Relaxed surfaces of Ta3N2Ga2 (P-6m2)

Miller indices refer to the conventional cell with roughly a = 3.0 Å, c = 12.1 Å. A slab's termination, or an adsorbate's site, needn't be the most stable one. Unless it was free, the lattice is the bulk crystal's, which may come from another functional.

A (0001) slab (4 Ga, 4 N and 6 Ta atoms), relaxed in r2SCAN:
14
Lattice="2.9605 0 0 0 5.1277 0 0 0 24.8804" pbc="T T F"
Ga 2.742 2.198 7.399
Ga 2.735 4.871 7.371
Ta 1.258 1.003 9.611
Ta 2.739 3.571 9.721
N 2.738 1.832 11.068
N 1.258 4.433 11.092
Ta 2.737 0.144 12.47
Ta 1.257 2.707 12.458
N 2.736 1.869 13.836
N 1.256 4.396 13.86
Ta 1.255 1.007 15.207
Ta 2.735 3.568 15.316
Ga 1.252 4.762 17.528
Ga 1.255 2.308 17.555

A (0001) slab with H added as an adsorbate (16 Ga, 1 H, 16 N and 24 Ta atoms), relaxed in r2SCAN with the first 32 atoms held:
57
Lattice="5.921 5.1277 0 -5.921 5.1277 0 0 0 24.8804" pbc="T T F"
Ga -0.219 2.198 6.149
Ga -3.186 4.871 6.121
Ga -0.225 4.871 6.121
Ga 2.735 4.871 6.121
Ga -3.179 7.326 6.149
Ga -0.219 7.326 6.149
Ga 2.742 7.326 6.149
Ga -0.225 9.998 6.121
Ta -4.663 6.131 8.361
Ta -1.703 6.131 8.361
Ta 1.258 6.131 8.361
Ta 4.218 6.131 8.361
Ta -3.182 3.571 8.471
Ta -0.221 3.571 8.471
Ta 2.739 3.571 8.471
Ta -0.221 8.698 8.471
N -0.223 1.832 9.818
N -4.663 4.433 9.842
N -1.703 4.433 9.842
N 1.258 4.433 9.842
N 4.218 4.433 9.842
N -3.183 6.96 9.818
N -0.223 6.96 9.818
N 2.738 6.96 9.818
Ta -1.704 2.707 11.208
Ta 1.257 2.707 11.208
Ta -3.184 5.271 11.22
Ta -0.224 5.271 11.22
Ta 2.737 5.271 11.22
Ta 5.697 5.271 11.22
Ta -1.704 7.835 11.208
Ta 1.257 7.835 11.208
N -0.216 1.864 12.589
N -4.664 4.403 12.62
N -1.713 4.398 12.614
N 1.257 4.376 12.587
N 4.226 4.399 12.615
N -3.193 6.992 12.587
N -0.239 7.009 12.582
N 2.752 7.008 12.582
Ta 1.256 6.096 13.877
Ta -0.234 3.574 14.047
Ta 2.747 3.57 14.049
Ta -4.664 6.142 14.002
Ta -1.719 6.15 13.96
Ta 4.23 6.15 13.963
Ta -3.194 3.573 14.1
Ta -0.212 8.703 14.098
Ga 1.283 4.804 16.224
Ga 1.258 7.339 16.194
Ga -1.891 2.324 16.324
Ga 1.211 2.392 16.256
Ga -4.638 4.846 16.326
Ga -1.588 4.774 16.262
Ga 4.105 4.77 16.264
Ga -1.508 7.447 16.316
H -4.639 4.634 17.855

A (0001) slab with H added as an adsorbate (16 Ga, 1 H, 16 N and 24 Ta atoms), relaxed in r2SCAN with the first 32 atoms held:
57
Lattice="5.921 5.1277 0 -5.921 5.1277 0 0 0 24.8804" pbc="T T F"
Ga -0.219 2.198 6.149
Ga -3.186 4.871 6.121
Ga -0.225 4.871 6.121
Ga 2.735 4.871 6.121
Ga -3.179 7.326 6.149
Ga -0.219 7.326 6.149
Ga 2.742 7.326 6.149
Ga -0.225 9.998 6.121
Ta -4.663 6.131 8.361
Ta -1.703 6.131 8.361
Ta 1.258 6.131 8.361
Ta 4.218 6.131 8.361
Ta -3.182 3.571 8.471
Ta -0.221 3.571 8.471
Ta 2.739 3.571 8.471
Ta -0.221 8.698 8.471
N -0.223 1.832 9.818
N -4.663 4.433 9.842
N -1.703 4.433 9.842
N 1.258 4.433 9.842
N 4.218 4.433 9.842
N -3.183 6.96 9.818
N -0.223 6.96 9.818
N 2.738 6.96 9.818
Ta -1.704 2.707 11.208
Ta 1.257 2.707 11.208
Ta -3.184 5.271 11.22
Ta -0.224 5.271 11.22
Ta 2.737 5.271 11.22
Ta 5.697 5.271 11.22
Ta -1.704 7.835 11.208
Ta 1.257 7.835 11.208
N -0.218 1.864 12.598
N -4.666 4.408 12.616
N -1.69 4.398 12.612
N 1.255 4.378 12.603
N 4.206 4.395 12.616
N -3.19 6.99 12.596
N -0.254 7.009 12.577
N 2.767 7.004 12.568
Ta 1.259 6.16 13.842
Ta -3.163 3.56 14.048
Ta -4.669 6.129 14.016
Ta -1.717 6.127 13.968
Ta 4.228 6.125 13.973
Ta -0.205 3.568 14.1
Ta 2.714 3.564 14.096
Ta -0.241 8.699 14.066
Ga -4.546 4.692 16.234
Ga 1.256 4.891 16.151
Ga 1.209 7.412 16.212
Ga -1.793 2.304 16.31
Ga 1.261 2.256 16.334
Ga -1.546 4.751 16.312
Ga 3.992 4.755 16.319
Ga -1.601 7.447 16.309
H 1.244 2.475 17.863

A (0001) slab (16 Ga, 16 N and 24 Ta atoms), relaxed in r2SCAN with the first 32 atoms held:
56
Lattice="5.921 5.1277 0 -5.921 5.1277 0 0 0 24.8804" pbc="T T F"
Ga -0.219 2.198 6.149
Ga -3.186 4.871 6.121
Ga -0.225 4.871 6.121
Ga 2.735 4.871 6.121
Ga -3.179 7.326 6.149
Ga -0.219 7.326 6.149
Ga 2.742 7.326 6.149
Ga -0.225 9.998 6.121
Ta -4.663 6.131 8.361
Ta -1.703 6.131 8.361
Ta 1.258 6.131 8.361
Ta 4.218 6.131 8.361
Ta -3.182 3.571 8.471
Ta -0.221 3.571 8.471
Ta 2.739 3.571 8.471
Ta -0.221 8.698 8.471
N -0.223 1.832 9.818
N -4.663 4.433 9.842
N -1.703 4.433 9.842
N 1.258 4.433 9.842
N 4.218 4.433 9.842
N -3.183 6.96 9.818
N -0.223 6.96 9.818
N 2.738 6.96 9.818
Ta -1.704 2.707 11.208
Ta 1.257 2.707 11.208
Ta -3.184 5.271 11.22
Ta -0.224 5.271 11.22
Ta 2.737 5.271 11.22
Ta 5.697 5.271 11.22
Ta -1.704 7.835 11.208
Ta 1.257 7.835 11.208
N -0.225 1.87 12.586
N -4.665 4.394 12.61
N -1.703 4.396 12.61
N 1.256 4.397 12.61
N 4.218 4.396 12.61
N -3.183 6.995 12.585
N -0.224 6.996 12.589
N 2.737 6.996 12.585
Ta -4.666 6.135 13.949
Ta -1.705 6.134 13.96
Ta 1.26 6.133 13.958
Ta 4.218 6.136 13.959
Ta -3.183 3.567 14.066
Ta -0.225 3.57 14.068
Ta 2.737 3.566 14.064
Ta -0.225 8.697 14.068
Ga -1.706 2.308 16.311
Ga 1.255 2.301 16.297
Ga -4.631 4.768 16.272
Ga -1.707 4.758 16.285
Ga 1.262 4.758 16.274
Ga 4.193 4.765 16.281
Ga -1.704 7.444 16.305
Ga 1.227 7.442 16.3
